Relaxed structures: In0.125Al0.1875Ga0.6875As0.5625P0.4375/In0.25Al0.75P on In0.25Al0.75P(110)

Each layer is strained to the substrate's lattice, and an alloy is one quasirandom cell.

Bulk In0.125Al0.1875Ga0.6875As0.5625P0.4375, strained in its (110) plane (3 Al, 9 As, 11 Ga, 2 In and 7 P atoms), relaxed in r2SCAN+rVV10:
32
Lattice="7.8758 0 0 0 11.138 0 0 0 7.9813" pbc="T T T"
Ga 0.036 0.037 0.964
Ga 3.905 0.046 0.976
P 5.904 4.141 0.986
P 1.976 4.156 0.982
Ga 3.951 5.501 0.974
Ga 7.871 5.468 1.003
As 5.917 9.779 0.973
P 1.963 9.862 1.063
Ga 5.91 2.807 2.918
As 3.922 7.02 2.885
Ga 1.95 8.435 2.922
As 3.933 1.431 2.985
As 7.874 1.411 2.967
Ga 1.958 2.846 2.975
As 0.018 6.933 2.975
Ga 5.926 8.386 2.975
As 1.973 9.837 4.913
Al 3.951 0.089 5.028
Ga 7.857 0.076 5.028
As 5.988 4.046 4.995
P 1.892 4.072 5.006
Ga 0.038 5.498 4.971
In 3.908 5.556 5.013
As 5.896 9.751 5.016
P 0.009 1.393 7.014
P 3.92 1.415 7.007
Ga 1.948 2.766 7.005
As 7.803 6.842 6.987
Al 5.888 8.316 7.004
In 1.989 8.371 7.039
Al 5.916 2.721 7.052
P 4.021 6.925 7.1

A superlattice of the two layers (30 Al, 18 As, 22 Ga, 12 In and 46 P atoms), relaxed in r2SCAN:
128
Lattice="7.8758 0 0 0 11.138 0 0 0 31.6939" pbc="T T T"
Ga 0.049 0.026 0.928
Ga 3.891 0.025 0.929
Ga 0.004 5.555 0.932
Ga 3.932 5.556 0.908
P 1.961 9.782 0.93
As 5.916 9.78 0.937
P 1.968 4.195 0.987
P 5.906 4.214 0.963
As 3.924 7.044 2.843
As 0.005 1.414 2.925
As 3.927 1.441 2.928
Ga 5.914 2.824 2.864
As 0.018 6.956 2.948
Ga 5.928 8.406 2.947
Ga 1.949 8.455 2.866
Ga 1.953 2.869 2.96
Ga 0.033 5.507 4.935
As 1.976 9.865 4.852
Al 3.952 0.118 4.987
Ga 7.854 0.095 4.991
As 5.987 4.047 4.952
P 1.893 4.089 4.984
In 3.914 5.57 4.964
As 5.892 9.773 4.987
As 7.797 6.861 6.949
P 0.008 1.412 6.973
P 3.92 1.432 6.974
Al 5.915 2.738 7.013
Ga 1.949 2.784 6.975
Al 5.883 8.336 6.976
In 1.988 8.389 6.977
P 4.02 6.942 7.055
Ga 0.035 0.051 8.895
Ga 3.904 0.062 8.927
P 1.975 4.179 8.926
P 5.9 4.162 8.921
Ga 3.949 5.528 8.919
As 5.916 9.793 8.933
Ga 7.868 5.49 8.951
P 1.963 9.876 8.99
Ga 5.91 2.822 10.846
As 3.919 7.046 10.836
As 3.932 1.448 10.939
As 7.875 1.428 10.892
Ga 1.957 2.867 10.913
As 0.018 6.954 10.931
Ga 5.925 8.407 10.945
Ga 1.947 8.46 10.857
As 1.976 9.86 12.849
Ga 7.855 0.094 12.947
P 1.897 4.102 12.934
As 5.982 4.081 12.907
Ga 0.035 5.528 12.937
Al 3.954 0.112 12.99
In 3.91 5.587 12.969
As 5.894 9.771 12.997
P -0.001 1.46 14.879
Ga 1.964 2.793 14.919
Al 5.905 2.755 14.947
P 3.935 1.41 14.992
As 7.784 6.872 14.967
Al 5.869 8.348 15.006
In 1.999 8.361 14.952
P 4.032 6.927 15.08
P 1.978 4.223 16.836
P 5.904 4.16 16.855
Al 3.97 11.132 16.942
In 7.835 11.126 16.929
Al 3.971 5.529 16.961
Al 7.851 5.499 16.972
P 5.805 9.633 16.981
P 2.066 9.806 16.979
In 1.998 2.789 18.937
P 7.78 6.845 18.943
P 3.95 1.206 18.964
In 5.885 2.796 18.986
P 4.036 6.819 18.963
In 1.985 8.301 18.986
Al 5.89 8.293 18.959
P 7.873 1.299 19.06
P 5.909 9.694 20.922
P 1.979 4.267 20.998
P 5.899 4.26 21.039
Al 3.949 5.577 20.969
Al 7.866 5.584 20.963
P 1.968 9.783 21.045
Al 3.955 11.085 20.963
Al 7.862 11.092 20.97
P 7.869 1.48 22.788
P 3.952 1.396 22.875
Al 1.986 2.797 22.858
Al 5.895 2.789 22.872
P 0.003 6.989 22.884
P 3.937 6.968 22.876
Al 1.983 8.316 22.882
Al 5.894 8.311 22.862
P 1.97 4.241 24.748
P 5.908 4.219 24.747
Al 3.953 5.566 24.798
Al 7.863 5.571 24.797
P 5.808 9.617 24.828
P 2.068 9.705 24.757
Al 3.958 11.093 24.794
In 7.856 11.098 24.812
P 3.941 1.2 26.8
In 1.993 2.797 26.837
In 5.886 2.8 26.847
P 4.037 6.823 26.816
P 7.779 6.854 26.803
In 1.985 8.303 26.846
Al 5.891 8.295 26.809
P 0 1.29 26.938
Al 3.951 5.574 28.821
Al 7.863 5.577 28.81
P 5.907 9.699 28.758
Al 3.955 11.093 28.807
P 5.902 4.241 28.925
P 1.974 4.269 28.897
P 1.969 9.792 28.898
Al 7.859 11.094 28.855
P 0.001 1.433 30.723
P 3.938 1.422 30.696
P 0.009 6.981 30.719
P 3.929 6.989 30.708
Al 5.908 8.306 30.682
Al 1.971 2.789 30.751
Al 5.906 2.776 30.774
Al 1.968 8.342 30.752
